Relaxed structures: Co3N

In Co3N, the spins of the Co atoms were started parallel, alternating in sign from one plane of Co to the next, or absent. The atoms, the lattice and the sizes of the moments relaxed in each state.

Co3N (P6322), spins ferromagnetic, relaxed in r2SCAN (VASP):
{"group": "P6_322", "cell": {"a": 4.54, "c": 4.283}, "sites": [["Co", "6g", 0, 0.3238, 0], ["N", "2c", "1/3", "2/3", 0.25]]}

Co3N (P6322), spins ferromagnetic, relaxed in PBEsol (VASP):
{"group": "P6_322", "cell": {"a": 4.464, "c": 4.277}, "sites": [["Co", "6g", 0, 0.3251, 0], ["N", "2c", "1/3", "2/3", 0.25]]}

Co3N (P6322), spins alternating (0001) planes, relaxed in r2SCAN (VASP):
{"group": "P6_322", "cell": {"a": 4.491, "c": 4.421}, "sites": [["Co", "6g", 0, 0.3253, 0], ["N", "2c", "1/3", "2/3", 0.25]]}

Co3N (P6322), spins alternating (0001) planes, relaxed in PBEsol (VASP):
{"group": "P6_322", "cell": {"a": 4.44, "c": 4.301}, "sites": [["Co", "6g", 0, 0.3236, 0], ["N", "2c", "1/3", "2/3", 0.25]]}

Co3N (P6322), no spin, relaxed in r2SCAN (VASP):
{"group": "P6_322", "cell": {"a": 4.46, "c": 4.282}, "sites": [["Co", "6g", 0, 0.3215, 0], ["N", "2c", "1/3", "2/3", 0.25]]}

Co3N (P6322), no spin, relaxed in PBEsol (VASP):
{"group": "P6_322", "cell": {"a": 4.432, "c": 4.275}, "sites": [["Co", "6g", 0, 0.3225, 0], ["N", "2c", "1/3", "2/3", 0.25]]}
